Relaxed structures from a DFT study of SiH3(NiPr2) adsorbed on a free sheet of graphene

They can include metastable forms and reference structures, such as a clean host or a free molecule. Learned potentials proposed many of the starting structures, and made any amorphous part.

A slab (C56H17NSi), relaxed in r2SCAN+rVV10 with the first atom held:
75
Lattice="12.2736 0 0 -6.1368 10.6293 0 0 0 21" pbc="T T F"
C 0 0 5.001
C 2.455 0 4.988
C 4.91 0 4.984
C 7.364 0 4.993
C 9.819 0 5.002
C 0 1.417 5
C 2.455 1.417 4.996
C 4.91 1.418 4.993
C 7.364 1.418 4.994
C 9.819 1.418 4.997
C -1.227 2.126 4.994
C 1.227 2.126 4.996
C 3.682 2.126 4.995
C 6.137 2.126 4.993
C 8.592 2.127 4.991
C -1.227 3.544 4.976
C 1.227 3.543 4.989
C 3.682 3.543 4.996
C 6.137 3.543 4.99
C 8.592 3.543 4.976
C -2.454 4.252 4.965
C 0 4.252 4.974
C 2.455 4.252 4.991
C 4.91 4.252 4.993
C 7.364 4.252 4.977
C -2.454 5.669 4.951
C 0.001 5.669 4.962
C 2.455 5.669 4.988
C 4.91 5.669 4.991
C 7.364 5.669 4.97
C -3.682 6.378 4.955
C -1.227 6.378 4.95
C 1.228 6.378 4.977
C 3.682 6.378 4.993
C 6.137 6.378 4.983
C -3.682 7.795 4.959
C -1.227 7.795 4.957
C 1.228 7.795 4.981
C 3.682 7.795 4.996
C 6.137 7.795 4.986
C -4.91 8.504 4.976
C -2.455 8.504 4.96
C 0 8.504 4.972
C 2.455 8.504 4.993
C 4.909 8.504 4.997
C -4.909 9.921 4.988
C -2.455 9.921 4.977
C 0 9.921 4.983
C 2.455 9.921 4.997
C 4.91 9.921 5.002
H 8.593 5.261 7.537
H -0.998 5.448 7.543
H -2.444 7.036 7.56
H -3.79 9.119 7.637
H -1.292 9.242 7.658
H 8.79 3.667 8.262
H -0.977 3.845 8.272
H 7.634 7.76 8.399
H -0.333 7.957 8.418
C 8.707 4.734 8.486
C -1.043 4.913 8.494
C -2.473 7.617 8.488
C -3.772 8.42 8.477
C -1.254 8.538 8.493
H 7.801 4.894 9.074
H -0.174 5.201 9.087
C -2.334 5.229 9.246
H -3.875 9.01 9.393
H -1.216 9.116 9.419
N -2.423 6.653 9.598
H -2.295 4.686 10.197
Si -2.844 7.079 11.206
H 7.973 6.992 11.531
H -2.43 8.478 11.478
H -2.138 6.15 12.124

A slab (C56H17NSi), relaxed in r2SCAN+rVV10 with the first atom held:
75
Lattice="12.2736 0 0 -6.1368 10.6293 0 0 0 21" pbc="T T F"
C 0 0 5.001
C 2.454 0 5.016
C 4.909 0 5.026
C 7.364 -0.001 5.012
C 9.819 -0.001 4.995
C 0 1.417 5.003
C 2.455 1.417 5.019
C 4.909 1.417 5.027
C 7.364 1.417 5.013
C 9.819 1.416 4.994
C -1.227 2.125 5
C 1.227 2.125 5.016
C 3.682 2.126 5.028
C 6.137 2.126 5.024
C 8.592 2.125 5.003
C -1.227 3.542 5.013
C 1.227 3.542 5.027
C 3.682 3.543 5.034
C 6.137 3.543 5.029
C 8.592 3.543 5.013
C -2.455 4.251 5.016
C 0 4.251 5.027
C 2.455 4.251 5.035
C 4.909 4.252 5.035
C 7.364 4.252 5.025
C -2.455 5.669 5.027
C 0 5.669 5.034
C 2.455 5.669 5.037
C 4.91 5.669 5.036
C 7.364 5.669 5.03
C -3.682 6.377 5.029
C -1.228 6.377 5.032
C 1.227 6.377 5.036
C 3.682 6.378 5.036
C 6.137 6.378 5.033
C -3.682 7.795 5.027
C -1.227 7.795 5.032
C 1.228 7.795 5.03
C 3.682 7.795 5.026
C 6.137 7.795 5.025
C -4.91 8.504 5.019
C -2.455 8.503 5.028
C 0 8.503 5.029
C 2.455 8.504 5.019
C 4.91 8.504 5.019
C -4.91 9.921 5.009
C -2.455 9.92 5.024
C 0 9.92 5.024
C 2.455 9.92 5.003
C 4.91 9.921 5.003
H 9.79 2.593 7.463
H 1.213 0.822 7.724
H 8.792 0.359 7.775
H 6.188 9.309 7.894
H 3.52 9.452 7.89
H -0.168 2.603 8.389
H -2.11 4.048 8.397
C 10.013 2.968 8.461
C 2.986 10.213 8.467
Si -5.764 10.585 8.588
N 11.207 0.831 8.931
H 2.104 9.745 8.913
C -1.009 2.299 9.024
H 9.14 2.797 9.095
C 10.038 0.171 9.539
H -4.933 10.214 9.774
H 9.478 0.941 10.078
H 4.84 8.915 10.087
C -0.722 2.783 10.446
H -0.644 3.872 10.479
C 4.299 9.739 10.562
H 0.212 2.359 10.819
H 3.411 9.313 11.034
H 10.749 2.488 11.126
H 4.936 10.162 11.339

A slab (C56H17NSi), relaxed in r2SCAN+rVV10 with the first atom held:
75
Lattice="12.2736 0 0 -6.1368 10.6293 0 0 0 21" pbc="T T F"
C 0 0 5.001
C 2.455 0 5.006
C 4.909 0 5.008
C 7.364 0 5.007
C 9.819 0 5.001
C 0 1.417 4.991
C 2.454 1.417 5.006
C 4.91 1.417 5.012
C 7.365 1.417 5.006
C 9.819 1.417 4.991
C -1.227 2.125 4.982
C 1.227 2.125 4.996
C 3.682 2.125 5.011
C 6.137 2.126 5.011
C 8.592 2.125 4.996
C -1.227 3.542 4.975
C 1.227 3.542 4.993
C 3.682 3.543 5.01
C 6.137 3.543 5.01
C 8.592 3.542 4.992
C -2.455 4.251 4.978
C 0 4.251 4.979
C 2.455 4.251 5.003
C 4.91 4.251 5.012
C 7.364 4.251 5.002
C -2.455 5.668 4.975
C 0 5.668 4.978
C 2.455 5.668 5.002
C 4.91 5.668 5.011
C 7.364 5.668 5
C -3.682 6.377 4.988
C -1.227 6.377 4.974
C 1.227 6.377 4.991
C 3.682 6.377 5.009
C 6.137 6.377 5.008
C -3.682 7.794 4.994
C -1.227 7.794 4.988
C 1.228 7.794 4.998
C 3.682 7.794 5.009
C 6.137 7.794 5.008
C -4.91 8.503 5.004
C -2.455 8.503 4.995
C 0 8.503 4.997
C 2.455 8.503 5.006
C 4.909 8.503 5.009
C -4.909 9.92 5.005
C -2.455 9.92 5.005
C 0 9.92 5.006
C 2.455 9.92 5.006
C 4.91 9.92 5.004
H -1.234 5.042 7.405
H -2.51 7.145 7.691
H -0.005 7.16 7.739
H 9.826 2.571 7.847
H -0.063 2.583 7.871
H 8.861 5.736 8.274
C -1.26 5.517 8.394
H 0.893 5.769 8.373
C -2.533 6.359 8.449
C -0.002 6.379 8.504
Si -1.265 2.83 8.721
N -1.273 4.416 9.364
H -2.645 6.845 9.422
H 0.058 6.873 9.476
H 11 1.844 9.829
C -1.326 4.758 10.788
H -1.324 5.851 10.845
H 8.787 4.654 10.921
H 0.818 4.648 11.08
H 9.613 3.176 11.43
C 9.66 4.267 11.447
H -0.044 3.17 11.522
C -0.092 4.261 11.539
H 9.609 4.586 12.491
H -0.117 4.576 12.585

The free adsorbate (C6H17NSi), relaxed in r2SCAN+rVV10:
25
C6H17NSi
Si -0.345 0.39 2.166
H -1.798 0.292 2.503
H 0.062 1.791 2.441
H 0.371 -0.536 3.078
C 1.444 -1.771 -0.552
C 0.152 -1.449 0.195
C -1.077 -1.941 -0.57
N 0.067 -0.028 0.554
C 0.017 0.939 -0.552
C -1.285 1.737 -0.564
C 1.233 1.862 -0.541
H 1.484 -1.262 -1.518
H 2.311 -1.462 0.032
H 1.518 -2.843 -0.745
H 0.185 -1.997 1.145
H -1.165 -1.446 -1.54
H -1.989 -1.745 -0.004
H -1.012 -3.015 -0.756
H 0.051 0.36 -1.48
H -1.369 2.358 0.333
H -2.149 1.072 -0.598
H -1.325 2.404 -1.427
H 2.156 1.282 -0.574
H 1.216 2.541 -1.397
H 1.247 2.467 0.368
